Relaxed structures from a DFT study of S at the asymmetric 52.2° grain boundary (3 -4 0)/(2 -11 10) (Σ75) in fcc Cu

They can include metastable forms and reference structures, such as a clean host or a free molecule. Learned potentials proposed many of the starting structures, and made any amorphous part.

A form of the boundary (Cu249S4), relaxed in r2SCAN:
253
Lattice="9.1162 0 -0.0015 2.1037 10.5187 -0.0021 3.1158 0.1822 30.7051" pbc="T T T"
Cu 0 0 0
Cu 1.403 7.008 0.008
Cu 6.653 0.488 0.331
Cu 7.358 4.005 0.35
Cu 8.056 7.505 0.34
Cu 4.206 0.979 0.734
Cu 4.912 4.488 0.724
Cu 5.607 7.995 0.72
Cu 1.754 1.472 1.085
Cu 2.459 4.984 1.07
Cu 3.155 8.475 1.097
Cu 8.398 1.966 1.381
Cu 9.113 5.482 1.428
Cu 9.804 8.965 1.42
Cu 5.958 2.46 1.79
Cu 6.656 5.969 1.79
Cu 7.345 9.457 1.786
Cu 3.509 2.949 2.17
Cu 4.212 6.453 2.154
Cu 4.899 9.94 2.182
Cu 1.048 3.459 2.466
Cu 1.747 6.939 2.512
Cu 2.441 10.426 2.483
Cu 6.981 0.4 2.819
Cu 7.714 3.96 2.855
Cu 8.397 7.431 2.855
Cu 4.542 0.907 3.238
Cu 5.265 4.433 3.237
Cu 5.945 7.91 3.251
Cu 2.099 1.391 3.583
Cu 2.808 4.931 3.56
Cu 3.501 8.378 3.607
Cu 8.737 1.894 3.796
Cu 10.142 8.866 3.921
Cu 9.465 5.445 3.962
Cu 6.325 2.408 4.282
Cu 7.013 5.922 4.321
Cu 7.674 9.359 4.312
Cu 3.871 2.914 4.692
Cu 4.536 6.363 4.688
Cu 5.243 9.85 4.725
Cu 1.39 3.393 4.895
Cu 2.797 10.315 4.952
Cu 2.092 6.869 5.076
Cu 7.327 0.308 5.277
Cu 8.091 3.916 5.375
Cu 8.719 7.381 5.43
Cu 4.884 0.869 5.66
Cu 5.675 4.401 5.765
Cu 6.226 7.821 5.832
Cu 2.46 1.325 6.063
Cu 9.08 1.773 6.125
Cu 3.061 4.813 6.071
Cu 3.831 8.305 6.177
Cu 10.421 8.86 6.385
Cu 9.776 5.4 6.564
Cu 6.75 2.3 6.732
Cu 7.933 9.292 6.849
Cu 7.336 5.911 6.892
Cu 4.707 6.187 7.211
Cu 4.374 3.024 7.252
Cu 1.499 3.167 7.312
Cu 5.495 9.757 7.37
Cu 3.14 10.362 7.434
Cu 2.366 6.776 7.735
S 5.229 0.735 7.944
Cu 8.286 3.888 7.901
Cu 8.871 7.438 8.136
Cu 8.737 1.575 8.399
Cu 6.259 7.556 8.435
Cu 2.946 4.552 8.518
Cu 2.963 1.588 8.593
S 10.882 8.79 8.613
Cu 6.084 4.75 8.668
Cu 9.17 10.36 9.112
Cu 6.58 2.406 9.17
Cu 9.808 5.368 9.18
Cu 4.098 8.546 9.245
Cu 10.226 2.969 9.673
Cu 4.29 6.095 9.713
Cu 1.318 0.427 9.801
Cu 4.458 3.4 9.994
Cu 7.684 6.381 10.083
Cu 7.399 8.917 10.069
Cu 4.863 0.907 10.21
Cu 8.025 3.942 10.402
Cu 11.216 6.98 10.531
Cu 8.353 1.478 10.745
Cu 10.831 9.489 10.763
Cu 2.464 4.546 10.942
Cu 2.785 1.966 11.142
Cu 5.649 7.514 11.082
Cu 5.244 9.961 11.069
Cu 5.926 4.97 11.281
Cu 6.246 2.503 11.607
Cu 9.075 7.947 11.594
Cu 8.723 10.48 11.638
Cu 9.439 5.495 11.732
Cu 3.527 8.493 12.046
Cu 9.799 3.025 12.087
Cu 10.148 0.502 12.2
Cu 3.877 6.045 12.235
Cu 4.166 3.535 12.519
Cu 4.521 1.004 12.63
Cu 6.998 9.017 12.587
Cu 7.336 6.499 12.682
Cu 7.683 4.033 12.933
Cu 10.86 7.037 13.11
Cu 10.491 9.525 13.144
Cu 8.021 1.537 13.158
Cu 11.202 4.562 13.429
Cu 2.426 2.058 13.624
Cu 5.263 7.55 13.643
Cu 4.896 10.041 13.598
Cu 5.589 5.058 13.857
Cu 5.921 2.566 14.075
Cu 8.741 8.048 14.121
Cu 8.389 10.57 14.116
Cu 9.097 5.565 14.298
Cu 9.794 0.572 14.636
Cu 9.429 3.082 14.557
Cu 12.264 8.567 14.59
Cu 3.492 6.087 14.764
Cu 3.829 3.596 15.041
Cu 4.18 1.09 15.102
Cu 6.653 9.09 15.087
Cu 7.002 6.587 15.239
Cu 7.329 4.109 15.467
Cu 7.677 1.605 15.619
Cu 10.15 9.606 15.604
Cu 10.502 7.1 15.664
Cu 10.839 4.608 15.941
Cu 2.066 2.129 16.116
Cu 4.901 7.614 16.149
Cu 4.537 10.123 16.07
Cu 5.234 5.13 16.407
Cu 5.941 0.126 16.589
Cu 5.59 2.647 16.584
Cu 8.41 8.129 16.631
Cu 8.741 5.638 16.849
Cu 9.435 0.655 17.107
Cu 9.068 3.146 17.062
Cu 11.905 8.638 17.082
Cu 3.128 6.134 17.276
Cu 6.309 9.158 17.547
Cu 3.839 1.171 17.562
Cu 3.47 3.659 17.596
Cu 6.648 6.662 17.773
Cu 6.995 4.197 18.024
Cu 7.333 1.679 18.119
Cu 9.81 9.692 18.076
Cu 10.164 7.161 18.187
Cu 10.453 4.651 18.47
Cu 4.182 10.194 18.506
Cu 4.531 7.671 18.619
Cu 10.803 2.202 18.659
Cu 4.892 5.2 18.973
Cu 5.607 0.216 19.068
Cu 5.256 2.749 19.112
Cu 8.084 8.192 19.098
Cu 8.405 5.726 19.424
Cu 9.087 0.735 19.636
Cu 8.681 3.182 19.624
Cu 11.545 8.73 19.564
Cu 11.867 6.15 19.763
Cu 3.5 1.207 19.942
Cu 5.977 9.218 19.96
Cu 3.115 3.716 20.175
Cu 6.305 6.754 20.303
Cu 9.467 9.789 20.495
Cu 6.932 1.779 20.637
Cu 6.647 4.315 20.622
Cu 9.872 7.296 20.711
Cu 13.013 10.268 20.905
Cu 10.04 4.601 20.993
Cu 4.105 7.727 21.033
Cu 10.233 2.15 21.461
Cu 4.523 5.328 21.526
Cu 7.75 8.29 21.535
Cu 5.161 0.336 21.594
Cu 8.246 5.946 22.038
S 3.448 1.906 22.093
Cu 11.367 9.108 22.112
Cu 11.384 6.144 22.187
Cu 8.071 3.14 22.27
Cu 5.594 9.121 22.307
Cu 5.459 3.258 22.569
Cu 6.045 6.808 22.805
S 9.102 9.96 22.761
Cu 11.965 3.919 22.971
Cu 11.19 0.334 23.272
Cu 8.835 0.938 23.336
Cu 12.832 7.529 23.393
Cu 9.624 4.509 23.494
Cu 9.956 7.672 23.454
Cu 6.995 4.785 23.813
Cu 6.398 1.403 23.857
Cu 7.581 8.396 23.974
Cu 4.555 5.296 24.142
Cu 3.91 1.836 24.32
Cu 10.5 2.391 24.528
Cu 11.27 5.883 24.635
Cu 5.251 8.923 24.581
Cu 11.87 9.37 24.643
Cu 8.105 2.875 24.873
Cu 8.656 6.295 24.94
Cu 9.447 9.826 25.046
Cu 5.611 3.315 25.276
Cu 6.24 6.78 25.33
Cu 7.004 10.388 25.429
Cu 12.238 3.827 25.63
Cu 11.534 0.381 25.753
Cu 12.941 7.302 25.81
Cu 9.088 0.845 25.981
Cu 9.795 4.332 26.018
Cu 10.46 7.782 26.013
Cu 6.657 1.337 26.393
Cu 7.318 4.774 26.385
Cu 8.006 8.287 26.423
Cu 4.866 5.25 26.744
Cu 4.189 1.829 26.785
Cu 5.594 8.802 26.91
Cu 10.83 2.317 27.099
Cu 11.523 5.764 27.146
Cu 12.232 9.304 27.123
Cu 8.385 2.785 27.454
Cu 9.066 6.263 27.469
Cu 9.789 9.789 27.468
Cu 5.934 3.264 27.85
Cu 6.617 6.736 27.851
Cu 7.35 10.296 27.886
Cu 11.889 0.27 28.223
Cu 12.584 3.757 28.193
Cu 13.282 7.237 28.24
Cu 9.432 0.756 28.524
Cu 10.822 7.746 28.536
Cu 10.118 4.243 28.552
Cu 6.985 1.239 28.919
Cu 7.675 4.727 28.916
Cu 8.372 8.236 28.916
Cu 4.526 1.731 29.286
Cu 5.218 5.214 29.277
Cu 5.932 8.729 29.324
Cu 11.176 2.221 29.609
Cu 11.872 5.712 29.636
Cu 12.577 9.224 29.62
Cu 8.723 2.701 29.986
Cu 9.419 6.208 29.982
Cu 10.125 9.717 29.971
Cu 6.274 3.191 30.365
Cu 6.973 6.691 30.356
Cu 7.677 10.208 30.375
Cu 12.928 3.687 30.697

A form of the boundary (Cu247S4), relaxed in r2SCAN:
251
Lattice="9.1162 0 0 2.1037 10.5187 0.0085 3.0521 0.5817 30.4454" pbc="T T T"
Cu 0 0 0
Cu 1.41 7.016 0.012
Cu 6.659 0.487 0.345
Cu 8.067 7.506 0.342
Cu 7.359 3.999 0.357
Cu 4.199 0.977 0.721
Cu 4.909 4.484 0.719
Cu 5.612 8.002 0.713
Cu 1.75 1.463 1.084
Cu 2.454 4.987 1.064
Cu 3.161 8.484 1.088
Cu 8.401 1.956 1.405
Cu 9.122 5.482 1.431
Cu 9.815 8.973 1.427
Cu 5.954 2.453 1.785
Cu 6.662 5.967 1.778
Cu 7.356 9.46 1.787
Cu 4.21 6.46 2.138
Cu 3.503 2.945 2.163
Cu 4.905 9.944 2.173
Cu 1.05 3.438 2.458
Cu 1.759 6.96 2.526
Cu 2.445 10.429 2.501
Cu 6.988 0.4 2.85
Cu 7.722 3.948 2.846
Cu 8.417 7.44 2.848
Cu 4.545 0.904 3.223
Cu 5.257 4.436 3.216
Cu 5.953 7.911 3.226
Cu 2.806 4.932 3.546
Cu 2.108 1.375 3.598
Cu 3.506 8.403 3.619
Cu 8.74 1.88 3.852
Cu 9.493 5.435 3.942
Cu 10.148 8.895 3.963
Cu 6.311 2.404 4.253
Cu 7.029 5.922 4.276
Cu 7.682 9.365 4.294
Cu 3.871 2.878 4.684
Cu 4.527 6.395 4.655
Cu 5.265 9.836 4.698
Cu 1.394 3.372 4.884
Cu 2.773 10.342 4.976
Cu 2.099 6.901 5.106
Cu 8.106 3.923 5.342
Cu 7.298 0.329 5.36
Cu 8.754 7.359 5.378
Cu 4.881 0.853 5.691
Cu 5.669 4.416 5.686
Cu 6.217 7.788 5.791
Cu 3.09 4.811 5.999
Cu 2.501 1.305 6.098
Cu 9.09 1.84 6.233
Cu 3.832 8.29 6.251
Cu 10.437 8.851 6.521
Cu 9.815 5.394 6.551
Cu 6.714 2.359 6.668
Cu 7.363 5.847 6.826
Cu 7.896 9.231 6.751
Cu 4.452 3.05 7.24
Cu 4.699 6.15 7.167
Cu 1.625 3.217 7.253
Cu 5.596 9.848 7.422
S 3.265 10.245 7.4
Cu 2.369 6.883 7.79
Cu 8.371 3.71 7.875
Cu 5.444 0.726 8.022
Cu 8.956 7.33 7.952
Cu 8.139 0.943 8.235
Cu 6.198 7.591 8.346
Cu 2.956 4.64 8.454
Cu 3.137 1.716 8.632
Cu 6.186 4.939 8.701
S 9.294 9.437 8.733
Cu 6.538 2.583 9.101
Cu 9.797 5.404 9.123
Cu 3.919 8.589 9.19
Cu 1.24 0.559 9.544
Cu 10.146 3.004 9.534
Cu 4.257 6.213 9.644
Cu 7.292 9.245 9.814
Cu 4.483 3.581 9.937
Cu 7.695 6.564 10.011
Cu 4.853 1.169 10.244
Cu 8.012 4.128 10.346
Cu 11.17 7.124 10.387
Cu 10.782 9.624 10.469
Cu 8.343 1.676 10.577
Cu 2.414 4.661 10.842
Cu 5.652 7.72 10.924
Cu 5.197 10.16 10.861
Cu 2.724 2.133 11.047
Cu 5.913 5.176 11.228
Cu 9.038 8.159 11.442
Cu 6.261 2.706 11.542
Cu 8.734 10.702 11.536
Cu 9.428 5.698 11.648
Cu 3.471 8.674 11.836
Cu 10.101 0.665 11.981
Cu 9.755 3.217 11.978
Cu 3.833 6.221 12.122
Cu 4.137 3.717 12.42
Cu 6.965 9.246 12.409
Cu 4.492 1.216 12.586
Cu 7.321 6.728 12.562
Cu 7.664 4.25 12.858
Cu 8.015 1.727 13.03
Cu 10.832 7.242 12.985
Cu 10.482 9.715 12.953
Cu 11.164 4.762 13.316
Cu 4.842 10.244 13.434
Cu 2.378 2.247 13.505
Cu 5.22 7.762 13.472
Cu 5.562 5.265 13.741
Cu 5.904 2.773 13.995
Cu 8.717 8.275 13.963
Cu 8.371 10.775 13.998
Cu 9.068 5.787 14.193
Cu 12.242 8.778 14.434
Cu 9.769 0.773 14.486
Cu 9.404 3.291 14.451
Cu 3.463 6.297 14.629
Cu 3.791 3.799 14.917
Cu 6.603 9.308 14.928
Cu 4.134 1.3 15.011
Cu 6.962 6.808 15.08
Cu 7.309 4.317 15.365
Cu 10.138 9.825 15.434
Cu 7.669 1.817 15.517
Cu 10.481 7.326 15.528
Cu 10.809 4.828 15.816
Cu 2.03 2.347 16.011
Cu 4.868 7.834 15.994
Cu 4.502 10.352 15.959
Cu 5.203 5.338 16.252
Cu 5.901 0.35 16.447
Cu 8.367 8.352 16.449
Cu 5.555 2.85 16.482
Cu 8.71 5.86 16.704
Cu 11.893 8.878 16.94
Cu 9.429 0.881 17.011
Cu 9.052 3.363 16.973
Cu 3.108 6.363 17.129
Cu 6.257 9.398 17.415
Cu 3.79 1.41 17.492
Cu 3.44 3.883 17.46
Cu 6.608 6.875 17.587
Cu 6.95 4.397 17.883
Cu 9.779 9.909 17.859
Cu 7.307 1.879 18.036
Cu 10.135 7.408 18.025
Cu 10.439 4.904 18.323
Cu 4.517 7.908 18.467
Cu 4.171 10.46 18.464
Cu 10.8 2.451 18.609
Cu 4.843 5.427 18.797
Cu 5.537 0.423 18.909
Cu 8.011 8.419 18.903
Cu 5.234 2.966 19.003
Cu 8.359 5.949 19.217
Cu 11.548 8.992 19.398
Cu 8.62 3.405 19.52
Cu 9.075 0.965 19.584
Cu 11.858 6.464 19.603
Cu 5.929 9.449 19.868
Cu 3.49 1.501 19.976
Cu 3.102 4.001 20.058
Cu 6.259 6.997 20.099
Cu 9.419 9.956 20.201
Cu 6.577 4.561 20.434
Cu 9.789 7.544 20.507
Cu 6.98 1.88 20.631
Cu 10.015 4.912 20.801
Cu 4.126 8.121 20.911
Cu 13.032 10.566 20.901
Cu 10.353 2.536 21.255
Cu 4.475 5.721 21.322
Cu 7.734 8.542 21.343
S 4.978 1.688 21.712
Cu 8.086 6.186 21.744
Cu 11.135 9.409 21.813
Cu 11.315 6.485 21.991
Cu 8.074 3.534 22.099
Cu 6.133 10.182 22.21
Cu 8.828 10.399 22.423
Cu 5.316 3.795 22.493
Cu 5.9 7.415 22.57
Cu 11.903 4.242 22.655
S 11.007 0.88 23.044
Cu 8.676 1.277 23.023
Cu 12.647 7.908 23.192
Cu 9.82 8.075 23.205
Cu 9.573 4.975 23.278
Cu 6.909 5.278 23.619
Cu 6.375 1.894 23.694
Cu 7.558 8.766 23.777
Cu 3.834 2.274 23.924
Cu 4.457 5.731 23.894
Cu 10.44 2.835 24.194
Cu 5.182 9.285 24.212
Cu 11.771 9.82 24.346
Cu 11.182 6.314 24.446
Cu 8.055 3.337 24.654
Cu 8.602 6.709 24.759
Cu 9.391 10.272 24.753
Cu 5.518 3.766 25.067
Cu 6.166 7.202 25.103
Cu 6.974 10.796 25.085
Cu 12.173 4.224 25.339
Cu 11.499 0.783 25.469
Cu 12.878 7.753 25.561
Cu 9.006 1.289 25.747
Cu 9.744 4.73 25.79
Cu 10.401 8.247 25.761
Cu 6.59 1.76 26.151
Cu 7.243 5.203 26.169
Cu 7.961 8.721 26.192
Cu 4.124 2.23 26.482
Cu 4.779 5.69 26.502
Cu 5.532 9.245 26.593
Cu 10.766 2.722 26.826
Cu 12.163 9.75 26.847
Cu 11.466 6.193 26.899
Cu 8.319 3.214 27.219
Cu 9.015 6.689 27.229
Cu 9.727 10.221 27.222
Cu 5.855 3.685 27.597
Cu 6.55 7.177 27.599
Cu 7.284 10.725 27.595
Cu 11.827 0.696 27.944
Cu 12.513 4.165 27.919
Cu 13.222 7.687 27.987
Cu 9.367 1.181 28.271
Cu 10.062 4.665 28.307
Cu 10.769 8.18 28.282
Cu 6.916 1.665 28.658
Cu 7.61 5.158 28.667
Cu 8.318 8.672 28.66
Cu 4.457 2.152 29.018
Cu 5.15 5.643 29.014
Cu 5.871 9.169 29.04
Cu 11.111 2.641 29.357
Cu 11.818 6.138 29.381
Cu 12.521 9.662 29.361
Cu 8.659 3.123 29.732
Cu 9.363 6.641 29.726
Cu 10.073 10.148 29.724
Cu 6.205 3.619 30.103
Cu 6.913 7.126 30.088
Cu 7.613 10.638 30.1
Cu 12.862 4.109 30.433

A form of the boundary (Cu247S4), relaxed in r2SCAN:
251
Lattice="9.1162 0 -0.0054 2.1037 10.5187 0.0039 3.0707 0.5892 30.4443" pbc="T T T"
Cu 0 0 0
Cu 1.41 7.016 0.012
Cu 6.659 0.487 0.345
Cu 8.067 7.506 0.341
Cu 7.359 3.999 0.357
Cu 4.199 0.977 0.721
Cu 4.909 4.484 0.719
Cu 5.613 8.001 0.713
Cu 1.751 1.463 1.084
Cu 2.454 4.987 1.064
Cu 3.161 8.484 1.088
Cu 8.401 1.956 1.405
Cu 9.122 5.482 1.43
Cu 9.815 8.973 1.427
Cu 5.954 2.453 1.785
Cu 6.662 5.967 1.778
Cu 7.356 9.46 1.787
Cu 4.21 6.46 2.138
Cu 3.503 2.945 2.163
Cu 4.906 9.944 2.174
Cu 1.05 3.438 2.458
Cu 1.76 6.96 2.526
Cu 2.446 10.428 2.501
Cu 6.988 0.4 2.85
Cu 7.722 3.948 2.846
Cu 8.417 7.44 2.848
Cu 4.546 0.904 3.223
Cu 5.257 4.436 3.216
Cu 5.954 7.911 3.226
Cu 2.806 4.932 3.546
Cu 2.109 1.375 3.598
Cu 3.506 8.402 3.619
Cu 8.741 1.88 3.852
Cu 9.494 5.435 3.942
Cu 10.149 8.894 3.963
Cu 6.312 2.404 4.253
Cu 7.029 5.922 4.276
Cu 7.683 9.364 4.294
Cu 3.872 2.877 4.684
Cu 4.528 6.394 4.655
Cu 5.266 9.836 4.698
Cu 1.395 3.372 4.884
Cu 2.773 10.341 4.976
Cu 2.099 6.9 5.106
Cu 8.107 3.923 5.342
Cu 7.299 0.329 5.36
Cu 8.755 7.358 5.378
Cu 4.883 0.853 5.692
Cu 5.67 4.416 5.687
Cu 6.218 7.787 5.791
Cu 3.091 4.81 5.999
Cu 2.502 1.305 6.098
Cu 9.09 1.84 6.231
Cu 3.832 8.29 6.252
Cu 10.438 8.849 6.521
Cu 9.816 5.394 6.552
Cu 6.716 2.358 6.668
Cu 7.898 9.229 6.75
Cu 7.364 5.847 6.827
Cu 4.454 3.048 7.24
Cu 4.7 6.15 7.167
Cu 1.625 3.216 7.254
Cu 5.598 9.847 7.422
S 3.269 10.246 7.4
Cu 2.37 6.882 7.791
Cu 8.372 3.71 7.875
Cu 5.448 0.724 8.022
Cu 8.958 7.331 7.955
Cu 8.146 0.947 8.238
Cu 6.199 7.59 8.347
Cu 2.958 4.638 8.454
Cu 3.139 1.714 8.632
Cu 6.187 4.938 8.702
S 9.293 9.442 8.729
Cu 6.539 2.582 9.102
Cu 9.798 5.403 9.123
Cu 3.919 8.587 9.191
Cu 1.242 0.556 9.545
Cu 10.146 3.001 9.534
Cu 4.257 6.212 9.644
Cu 7.295 9.243 9.816
Cu 4.484 3.58 9.938
Cu 7.696 6.563 10.011
Cu 4.854 1.168 10.244
Cu 8.013 4.126 10.346
Cu 11.17 7.123 10.387
Cu 10.781 9.624 10.468
Cu 8.344 1.675 10.579
Cu 2.414 4.659 10.842
Cu 5.653 7.718 10.925
Cu 5.199 10.158 10.862
Cu 2.725 2.131 11.047
Cu 5.914 5.174 11.228
Cu 9.039 8.157 11.444
Cu 6.262 2.705 11.542
Cu 8.735 10.701 11.537
Cu 9.429 5.697 11.649
Cu 3.471 8.673 11.835
Cu 10.102 0.663 11.982
Cu 9.755 3.216 11.979
Cu 3.833 6.22 12.122
Cu 4.137 3.716 12.421
Cu 6.966 9.245 12.41
Cu 4.493 1.214 12.586
Cu 7.322 6.727 12.562
Cu 7.665 4.248 12.859
Cu 8.015 1.726 13.031
Cu 10.833 7.24 12.986
Cu 10.482 9.714 12.953
Cu 11.165 4.761 13.317
Cu 4.843 10.243 13.434
Cu 2.379 2.245 13.505
Cu 5.22 7.76 13.472
Cu 5.562 5.264 13.742
Cu 5.905 2.771 13.996
Cu 8.718 8.274 13.964
Cu 8.372 10.773 13.998
Cu 9.069 5.786 14.194
Cu 12.243 8.777 14.434
Cu 9.77 0.772 14.486
Cu 9.405 3.29 14.451
Cu 3.463 6.296 14.629
Cu 3.791 3.798 14.917
Cu 6.603 9.307 14.928
Cu 4.134 1.299 15.012
Cu 6.963 6.807 15.081
Cu 7.31 4.316 15.365
Cu 10.138 9.824 15.434
Cu 7.669 1.816 15.518
Cu 10.481 7.325 15.529
Cu 10.809 4.827 15.817
Cu 2.03 2.346 16.012
Cu 4.868 7.833 15.995
Cu 4.503 10.351 15.96
Cu 5.204 5.337 16.252
Cu 5.901 0.35 16.447
Cu 8.368 8.351 16.45
Cu 5.555 2.849 16.482
Cu 8.711 5.859 16.704
Cu 11.894 8.878 16.941
Cu 9.43 0.88 17.012
Cu 9.052 3.362 16.974
Cu 3.108 6.362 17.129
Cu 6.257 9.397 17.415
Cu 3.79 1.409 17.493
Cu 3.44 3.883 17.46
Cu 6.608 6.875 17.587
Cu 6.951 4.396 17.884
Cu 9.779 9.909 17.86
Cu 7.306 1.878 18.036
Cu 10.135 7.407 18.025
Cu 10.44 4.903 18.324
Cu 4.517 7.907 18.467
Cu 4.171 10.46 18.464
Cu 10.801 2.45 18.61
Cu 4.843 5.426 18.797
Cu 5.538 0.422 18.909
Cu 8.011 8.418 18.904
Cu 5.234 2.966 19.002
Cu 8.359 5.949 19.218
Cu 11.547 8.992 19.399
Cu 8.619 3.405 19.521
Cu 9.074 0.965 19.584
Cu 11.858 6.464 19.604
Cu 5.929 9.448 19.866
Cu 3.491 1.499 19.978
Cu 3.103 4 20.059
Cu 6.259 6.997 20.1
Cu 9.418 9.955 20.202
Cu 6.576 4.56 20.434
Cu 9.789 7.543 20.508
Cu 6.978 1.88 20.63
Cu 10.015 4.911 20.802
Cu 4.126 8.121 20.912
Cu 13.03 10.566 20.901
Cu 10.353 2.536 21.255
Cu 4.474 5.72 21.323
Cu 7.733 8.541 21.344
S 4.98 1.681 21.716
Cu 8.086 6.184 21.744
Cu 11.134 9.409 21.814
Cu 11.315 6.485 21.992
Cu 8.074 3.533 22.099
Cu 6.126 10.176 22.208
Cu 8.825 10.399 22.423
Cu 5.314 3.792 22.491
Cu 5.9 7.413 22.571
Cu 11.902 4.241 22.655
S 11.004 0.877 23.046
Cu 8.675 1.275 23.024
Cu 12.647 7.907 23.192
Cu 9.819 8.075 23.206
Cu 9.573 4.973 23.279
Cu 6.908 5.276 23.619
Cu 6.375 1.894 23.696
Cu 7.557 8.764 23.777
Cu 3.834 2.274 23.925
Cu 4.456 5.729 23.894
Cu 10.44 2.833 24.194
Cu 5.182 9.283 24.215
Cu 11.771 9.818 24.348
Cu 11.181 6.313 24.447
Cu 8.055 3.336 24.654
Cu 8.602 6.707 24.759
Cu 9.39 10.27 24.754
Cu 5.518 3.765 25.068
Cu 6.166 7.2 25.104
Cu 6.974 10.794 25.086
Cu 12.173 4.222 25.34
Cu 11.499 0.782 25.47
Cu 12.878 7.751 25.562
Cu 9.006 1.287 25.748
Cu 9.745 4.729 25.79
Cu 10.401 8.246 25.762
Cu 6.59 1.759 26.152
Cu 7.243 5.201 26.169
Cu 7.96 8.719 26.193
Cu 4.124 2.228 26.483
Cu 4.779 5.688 26.504
Cu 5.532 9.243 26.594
Cu 10.766 2.721 26.827
Cu 12.164 9.748 26.848
Cu 11.466 6.191 26.9
Cu 8.319 3.212 27.22
Cu 9.015 6.687 27.229
Cu 9.727 10.219 27.222
Cu 5.855 3.683 27.598
Cu 6.55 7.175 27.599
Cu 7.284 10.723 27.596
Cu 11.827 0.694 27.945
Cu 12.513 4.163 27.92
Cu 13.222 7.685 27.988
Cu 9.367 1.179 28.272
Cu 10.062 4.663 28.308
Cu 10.769 8.178 28.282
Cu 6.916 1.663 28.659
Cu 7.611 5.156 28.668
Cu 8.318 8.67 28.661
Cu 4.458 2.15 29.019
Cu 5.15 5.641 29.015
Cu 5.871 9.167 29.041
Cu 11.111 2.639 29.357
Cu 11.818 6.136 29.382
Cu 12.522 9.66 29.362
Cu 8.66 3.121 29.733
Cu 9.363 6.639 29.727
Cu 10.073 10.146 29.725
Cu 6.206 3.617 30.104
Cu 6.914 7.124 30.089
Cu 7.614 10.636 30.101
Cu 12.863 4.107 30.433
